Relaxed crystal structures

Th2HfTe6 (P-31m), relaxed in r2SCAN+rVV10:
{"group": "P-31m", "cell": {"a": 7.514, "c": 6.808}, "sites": [["Hf", "1a", 0, 0, 0], ["Th", "2c", "1/3", "2/3", 0], ["Te", "6k", 0.3108, 0, 0.257]]}

AlThTe3 (R-3), relaxed in r2SCAN+rVV10:
{"group": "R-3", "cell": {"a": 7.623, "c": 21.443}, "sites": [["Th", "6c", 0, 0, 0.3335], ["Al", "6c", 0, 0, 0.0573], ["Te", "18f", -0.0002, 0.3398, 0.0889]]}

KYThTe4 (P21/m), relaxed in r2SCAN+rVV10:
{"group": "P2_1/m", "cell": {"a": 7.724, "b": 4.492, "c": 15.21, "beta": 99.84}, "sites": [["K", "2e", 0.2544, 0.25, 0.0013], ["Y", "2e", 0.6759, 0.25, 0.2764], ["Th", "2e", 0.1755, 0.75, 0.2801], ["Te", "2e", 0.9661, 0.25, 0.1543], ["Te", "2e", 0.4694, 0.75, 0.1562], ["Te", "2e", 0.385, 0.25, 0.3906], ["Te", "2e", 0.873, 0.75, 0.3867]]}

CaY2ThTe6 (P21/m), relaxed in r2SCAN+rVV10:
{"group": "P2_1/m", "cell": {"a": 7.609, "b": 4.42, "c": 21.561, "beta": 96.87}, "sites": [["Y", "2e", 0.2573, 0.25, 0.0002], ["Ca", "2e", 0.9706, 0.25, 0.1689], ["Y", "2e", 0.6925, 0.25, 0.3416], ["Th", "2e", 0.2011, 0.75, 0.345], ["Te", "2e", 0.6125, 0.25, 0.0813], ["Te", "2e", 0.1092, 0.75, 0.0822], ["Te", "2e", 0.335, 0.25, 0.2555], ["Te", "2e", 0.8299, 0.75, 0.2549], ["Te", "2e", 0.0476, 0.25, 0.4231], ["Te", "2e", 0.5666, 0.75, 0.4214]]}

CaY2ThTe6 (Fdd2), relaxed in r2SCAN+rVV10:
{"group": "Fdd2", "cell": {"a": 12.33, "b": 8.748, "c": 26.675}, "sites": [["Ca", "8a", 0, 0, 0.0417], ["Th", "8a", 0, 0, 0.2089], ["Y", "8a", 0, 0, 0.3746], ["Y", "8a", 0, 0, 0.8732], ["Te", "16b", 0.0004, 0.2535, 0.1264], ["Te", "16b", -0.003, 0.2513, 0.4545], ["Te", "16b", 0.006, 0.2515, 0.7929]]}

ThTe2 (I41/amd), relaxed in r2SCAN+rVV10:
{"group": "I4_1/amd", "origin": 1, "cell": {"a": 6.179, "c": 13.415}, "sites": [["Th", "4a", 0, 0, 0], ["Te", "8e", 0, 0, 0.2322]]}

CaY2ThTe6 (Pmc21), relaxed in r2SCAN+rVV10:
{"group": "Pmc2_1", "cell": {"a": 4.364, "b": 11.87, "c": 12.076}, "sites": [["Y", "2a", 0, 0.0674, 0.982], ["Th", "2a", 0, 0.2384, 0.307], ["Te", "2a", 0, 0.6246, 0.0452], ["Te", "2a", 0, 0.3095, 0.8832], ["Te", "2a", 0, 0.965, 0.2312], ["Y", "2b", 0.5, 0.4419, 0.0125], ["Ca", "2b", 0.5, 0.2418, 0.6989], ["Te", "2b", 0.5, 0.8806, 0.9631], ["Te", "2b", 0.5, 0.1973, 0.1135], ["Te", "2b", 0.5, 0.5636, 0.7783]]}
